Relaxed structures: Ibam SiSe2(010) on I4/mmm Ca4P2O(101)

3 cells of SiSe2(010) on 3 of Ca4P2O(101), with [10-1] along [1-1-1]; the film is strained by +2.8% and −2.9% in the plane and +0.5% along its normal. The learned potential PET-MAD placed the film on the substrate, for up to three pairs of terminations. DFT then relaxed up to 6 Å on each side of the interface, with the rest of the substrate held and the rest of the film rigid, and the same atoms of each slab alone.

The interface (60 Ca, 15 O, 30 P, 48 Se and 24 Si atoms), relaxed in r2SCAN+rVV10:
177
Lattice="2.2415 7.8317 0 -13.4488 0 0 0 0 53.76" pbc="T T F"
Ca -11.213 6.265 7.131
Ca -6.73 6.265 7.131
Ca -2.247 6.265 7.131
O -8.972 6.832 7.232
O -4.489 6.832 7.232
O -0.006 6.832 7.232
Ca -11.214 0.966 8.35
Ca -6.731 0.966 8.35
Ca -2.248 0.966 8.35
P -11.208 3.794 8.835
P -6.725 3.794 8.835
P -2.242 3.794 8.835
Ca -8.967 5.582 9.185
Ca -4.484 5.582 9.185
Ca -0.001 5.582 9.185
P -11.213 7.744 9.896
P -6.729 7.744 9.896
P -2.247 7.744 9.896
Ca -8.965 2.685 10.763
Ca -4.482 2.685 10.763
Ca 0.001 2.685 10.763
Ca -11.207 5.179 11.439
O -8.966 5.188 11.438
Ca -6.724 5.179 11.439
O -4.483 5.188 11.438
Ca -2.242 5.179 11.439
O 0 5.188 11.438
Ca -8.966 7.624 12.169
Ca -4.483 7.624 12.169
Ca 0 7.624 12.169
P -11.207 2.535 12.989
P -6.724 2.535 12.989
P -2.242 2.535 12.989
Ca -8.966 4.491 13.573
Ca -4.483 4.491 13.573
Ca 0 4.491 13.573
P -11.207 6.446 14.157
P -6.724 6.446 14.157
P -2.242 6.446 14.157
Ca -8.966 1.358 14.976
Ca -4.483 1.358 14.976
Ca 0 1.358 14.976
Ca -11.207 3.849 15.721
O -8.966 3.849 15.721
Ca -6.724 3.849 15.721
O -4.483 3.849 15.721
Ca -2.242 3.849 15.721
O 0 3.849 15.721
Ca -8.966 6.341 16.465
Ca -4.483 6.341 16.465
Ca 0 6.341 16.465
P -11.207 1.252 17.284
P -6.724 1.252 17.284
P -2.242 1.252 17.284
Ca -8.966 3.208 17.868
Ca -4.483 3.208 17.868
Ca 0 3.208 17.868
P -11.207 5.163 18.453
P -6.724 5.163 18.453
P -2.242 5.163 18.453
Ca -8.966 0.075 19.272
Ca -4.483 0.075 19.272
Ca 0 0.075 19.272
Ca -11.207 2.566 20.016
O -8.966 2.566 20.016
Ca -6.724 2.566 20.016
O -4.483 2.566 20.016
Ca -2.241 2.566 20.016
O 0 2.566 20.016
Ca -8.966 5.058 20.76
Ca -4.483 5.058 20.76
Ca 0 5.058 20.76
P -8.966 7.801 21.58
P -4.483 7.801 21.58
P 0 7.801 21.58
Ca -8.966 1.924 22.164
Ca -4.483 1.924 22.164
Ca 0 1.924 22.164
P -11.211 3.926 22.704
P -6.728 3.922 22.69
P -2.238 3.927 22.689
Ca -11.196 6.709 23.602
Ca -6.723 6.707 23.58
Ca -2.264 6.711 23.577
Ca -11.209 1.282 24.334
Ca -6.729 1.29 24.32
O -4.487 1.273 24.343
Ca -2.245 1.286 24.317
O -8.968 1.282 24.351
O -0.003 1.307 24.365
Ca -8.966 3.799 24.878
Ca -4.492 3.819 24.874
Ca -0.005 3.831 24.884
P -4.501 6.589 25.84
P -8.984 6.585 25.861
P 0.006 6.615 25.937
Ca -4.481 0.975 26.643
Ca -8.952 0.948 26.66
Ca -0.034 1.002 26.672
P -6.731 2.781 26.745
P -2.271 2.841 26.69
P -11.182 2.753 26.762
Ca -6.738 5.415 27.236
Ca -11.177 5.366 27.297
Ca -2.273 5.434 27.26
Se -9.055 3.953 29.33
Se -4.236 1.998 29.52
Se -7.228 7.383 29.611
Se -0.414 1.046 29.799
Se 0.666 4.965 29.908
Se -3.453 6.254 29.977
Si -2.401 1.557 30.846
Si -10.749 4.424 30.85
Si -8.115 5.543 30.772
Si 0.178 2.954 30.913
Si -5.431 6.848 30.947
Si -5.036 0.388 30.991
Se -11.334 2.559 32.038
Se -6.246 5.014 32.014
Se -7.001 0.851 32.112
Se -1.731 3.373 32.068
Se -9.897 6.153 32.07
Se -0.926 7.726 32.21
Se -0.231 0.852 34.507
Se -4.682 2.48 34.507
Se -8.449 3.462 34.507
Se 0.548 5.091 34.507
Se -3.219 6.073 34.507
Se -7.671 7.701 34.507
Si -11.797 0.362 35.7
Si -9.181 1.665 35.711
Si -6.566 2.972 35.7
Si -3.95 4.276 35.711
Si -1.336 5.583 35.7
Si 1.28 6.887 35.711
Se -7.297 1.174 36.903
Se -11.064 2.158 36.904
Se -2.067 3.785 36.903
Se -5.834 4.768 36.904
Se -10.285 6.396 36.903
Se -0.604 7.379 36.904
Se -0.573 1.175 39.35
Se -8.792 3.786 39.35
Se -3.561 6.396 39.35
Se -4.34 2.157 39.35
Se 0.89 4.768 39.35
Se -7.329 7.378 39.35
Si -2.457 1.667 40.543
Si -10.676 4.277 40.543
Si -5.446 6.888 40.543
Si -5.071 0.36 40.554
Si 0.159 2.971 40.554
Si -8.06 5.581 40.554
Se -6.954 0.853 41.747
Se -11.406 2.48 41.746
Se -1.724 3.463 41.747
Se -6.176 5.09 41.746
Se -9.943 6.074 41.747
Se -0.946 7.701 41.746
Se -0.224 0.842 44.218
Se -4.691 2.487 44.215
Se -8.443 3.452 44.218
Se 0.539 5.097 44.215
Se -3.213 6.063 44.218
Se -7.68 7.708 44.215
Si -11.799 0.358 45.423
Si -9.183 1.663 45.425
Si -6.569 2.968 45.423
Si -3.953 4.274 45.425
Si -1.339 5.579 45.423
Si 1.277 6.884 45.425
Se -7.314 1.192 46.64
Se -11.049 2.131 46.645
Se -2.083 3.803 46.64
Se -5.819 4.741 46.645
Se -10.302 6.413 46.64
Se -0.589 7.352 46.645

The strained slab of Ibam SiSe2(010) alone (48 Se and 24 Si atoms), relaxed in r2SCAN+rVV10:
72
Lattice="2.2415 7.8317 0 -13.4488 0 0 0 0 30.24" pbc="T T F"
Se -0.602 1.224 6.611
Se -4.335 2.149 6.61
Se -8.82 3.835 6.611
Se 0.895 4.759 6.611
Se -3.589 6.446 6.609
Se -7.323 7.37 6.61
Si -5.083 0.381 7.837
Si -2.469 1.686 7.831
Si 0.147 2.991 7.838
Si -10.687 4.297 7.831
Si -8.071 5.602 7.838
Si -5.456 6.908 7.83
Se -6.965 0.869 9.039
Se -11.421 2.503 9.04
Se -1.734 3.48 9.04
Se -6.189 5.114 9.039
Se -9.953 6.09 9.039
Se -0.961 7.724 9.039
Se -0.239 0.873 11.498
Se -4.69 2.502 11.498
Se -8.457 3.484 11.498
Se 0.54 5.112 11.498
Se -3.227 6.095 11.498
Se -7.679 7.723 11.498
Si -11.805 0.383 12.692
Si -9.189 1.687 12.702
Si -6.575 2.994 12.692
Si -3.959 4.298 12.702
Si -1.345 5.604 12.692
Si 1.271 6.908 12.702
Se -7.305 1.196 13.895
Se -11.072 2.179 13.895
Se -2.075 3.807 13.895
Se -5.842 4.79 13.895
Se -10.294 6.417 13.895
Se -0.612 7.401 13.895
Se -0.581 1.197 16.341
Se -4.348 2.179 16.341
Se -8.8 3.807 16.341
Se 0.882 4.789 16.341
Se -3.57 6.418 16.341
Se -7.337 7.4 16.341
Si -5.079 0.382 17.545
Si -2.465 1.688 17.534
Si 0.151 2.992 17.545
Si -10.684 4.299 17.534
Si -8.068 5.603 17.545
Si -5.454 6.91 17.534
Se -6.963 0.874 18.738
Se -11.414 2.501 18.738
Se -1.733 3.485 18.738
Se -6.184 5.112 18.738
Se -9.951 6.095 18.738
Se -0.954 7.722 18.738
Se -0.233 0.863 21.209
Se -4.7 2.508 21.206
Se -8.451 3.474 21.209
Se 0.53 5.119 21.206
Se -3.221 6.085 21.209
Se -7.688 7.729 21.206
Si -11.807 0.379 22.414
Si -9.191 1.685 22.416
Si -6.577 2.99 22.414
Si -3.961 4.295 22.416
Si -1.347 5.601 22.414
Si 1.269 6.906 22.416
Se -7.322 1.214 23.632
Se -11.057 2.152 23.637
Se -2.092 3.824 23.632
Se -5.827 4.763 23.637
Se -10.311 6.435 23.632
Se -0.597 7.373 23.637

The interface (60 Ca, 15 O, 30 P, 48 Se and 24 Si atoms), relaxed in r2SCAN+rVV10:
177
Lattice="2.2415 7.8317 0 -13.4488 0 0 0 0 53.76" pbc="T T F"
Ca -11.219 1.046 6.995
Ca -6.736 1.046 6.995
Ca -2.253 1.046 6.995
P -11.206 3.622 7.54
P -6.723 3.622 7.54
P -2.241 3.622 7.54
Ca -8.965 5.394 7.583
Ca -4.482 5.394 7.583
Ca 0.001 5.394 7.583
P -11.219 7.646 8.299
P -6.736 7.646 8.299
P -2.253 7.646 8.299
Ca -8.968 2.58 9.376
Ca -4.484 2.58 9.376
Ca -0.002 2.58 9.376
Ca -11.207 5.111 9.928
Ca -6.724 5.111 9.928
Ca -2.241 5.111 9.928
O -8.966 5.163 9.904
O -4.483 5.163 9.904
O 0 5.163 9.904
Ca -8.964 7.52 10.655
Ca -4.481 7.52 10.655
Ca 0.001 7.52 10.655
P -11.209 2.47 11.563
P -6.726 2.47 11.563
P -2.243 2.47 11.563
Ca -8.966 4.491 12.076
Ca -4.483 4.491 12.076
Ca 0 4.491 12.076
P -11.207 6.446 12.661
P -6.724 6.446 12.661
P -2.242 6.446 12.661
Ca -8.966 1.358 13.48
Ca -4.483 1.358 13.48
Ca 0 1.358 13.48
Ca -11.207 3.849 14.224
O -8.966 3.849 14.224
Ca -6.724 3.849 14.224
O -4.483 3.849 14.224
Ca -2.242 3.849 14.224
O 0 3.849 14.224
Ca -8.966 6.341 14.968
Ca -4.483 6.341 14.968
Ca 0 6.341 14.968
P -11.207 1.252 15.788
P -6.724 1.252 15.788
P -2.242 1.252 15.788
Ca -8.966 3.208 16.372
Ca -4.483 3.208 16.372
Ca 0 3.208 16.372
P -11.207 5.163 16.956
P -6.724 5.163 16.956
P -2.242 5.163 16.956
Ca -8.966 0.075 17.775
Ca -4.483 0.075 17.775
Ca 0 0.075 17.775
Ca -11.207 2.566 18.52
O -8.966 2.566 18.52
Ca -6.724 2.566 18.52
O -4.483 2.566 18.52
Ca -2.241 2.566 18.52
O 0 2.566 18.52
Ca -8.966 5.058 19.264
Ca -4.483 5.058 19.264
Ca 0 5.058 19.264
P -8.966 7.801 20.083
P -4.483 7.801 20.083
P 0 7.801 20.083
Ca -8.966 1.924 20.667
Ca -4.483 1.924 20.667
Ca 0 1.924 20.667
P -11.207 3.88 21.251
P -6.724 3.88 21.251
P -2.242 3.88 21.251
Ca -11.202 6.673 22.088
Ca -6.733 6.67 22.095
Ca -2.246 6.67 22.1
O -8.97 1.248 22.817
O -4.488 1.241 22.816
O -0.002 1.247 22.813
Ca -11.209 1.284 22.826
Ca -6.731 1.268 22.836
Ca -2.244 1.266 22.84
Ca -8.957 3.762 23.483
Ca -4.487 3.763 23.489
Ca -0.013 3.77 23.485
P -8.956 6.54 24.331
P -4.492 6.529 24.364
P -0.013 6.529 24.358
Ca -8.996 0.842 25.089
Ca -4.5 0.848 25.088
Ca 0.028 0.866 25.085
P -11.209 2.677 25.415
P -6.743 2.66 25.401
P -2.248 2.654 25.408
Ca -11.185 5.5 25.889
Ca -6.736 5.479 25.932
Ca -2.255 5.465 25.97
O -6.747 7.441 27.03
O -2.263 7.448 27.017
O -11.199 7.456 26.985
Ca -2.239 0.142 27.102
Ca -6.745 0.169 27.145
Ca -11.209 0.205 27.251
Se -1.411 4.262 29.572
Se -5.179 4.988 29.615
Se -10.355 2.279 29.791
Se -6.547 1.29 29.968
Se -9.568 6.57 30.01
Se -2.193 0.032 30.104
Si -5.861 3.249 30.95
Si -3.287 4.601 30.852
Si -8.473 1.865 31.045
Si -0.709 5.899 31.02
Si 1.968 7.167 31.132
Si -11.066 0.58 31.161
Se -3.957 2.821 32.121
Se -7.756 3.742 32.134
Se 1.17 5.312 32.197
Se -2.613 6.33 32.186
Se -9.171 0.12 32.337
Se -12.953 1.121 32.327
Se -2.501 0.135 34.623
Se -6.268 1.117 34.623
Se -10.72 2.745 34.623
Se -1.038 3.727 34.623
Se -5.49 5.356 34.623
Se -9.257 6.338 34.623
Si -4.386 0.627 35.816
Si -1.77 1.931 35.827
Si 0.844 3.237 35.816
Si -9.988 4.541 35.827
Si -7.374 5.848 35.816
Si -4.758 7.152 35.827
Se 0.114 1.44 37.02
Se -3.653 2.423 37.02
Se -8.105 4.05 37.02
Se -11.871 5.034 37.02
Se -2.875 6.661 37.02
Se -6.641 7.644 37.02
Se -6.611 1.44 39.466
Se -10.378 2.422 39.466
Se -1.381 4.051 39.466
Se -5.148 5.033 39.466
Se -9.599 6.661 39.466
Se 0.082 7.643 39.466
Si -11.109 0.625 40.67
Si -8.495 1.932 40.659
Si -5.879 3.236 40.67
Si -3.265 4.542 40.659
Si -0.649 5.846 40.67
Si 1.965 7.153 40.659
Se -9.225 0.134 41.863
Se -12.992 1.118 41.863
Se -3.995 2.745 41.863
Se -7.762 3.728 41.863
Se 1.235 5.355 41.863
Se -2.532 6.339 41.863
Se -2.511 0.141 44.331
Se -6.262 1.107 44.334
Se -10.729 2.752 44.331
Se -1.032 3.717 44.334
Se -5.499 5.362 44.331
Se -9.251 6.328 44.334
Si -4.388 0.623 45.539
Si -1.772 1.928 45.541
Si 0.842 3.233 45.539
Si -9.991 4.539 45.541
Si -7.377 5.844 45.539
Si -4.761 7.149 45.541
Se 0.097 1.457 46.757
Se -3.638 2.396 46.762
Se -8.121 4.068 46.757
Se -11.857 5.006 46.762
Se -2.891 6.678 46.757
Se -6.626 7.617 46.762
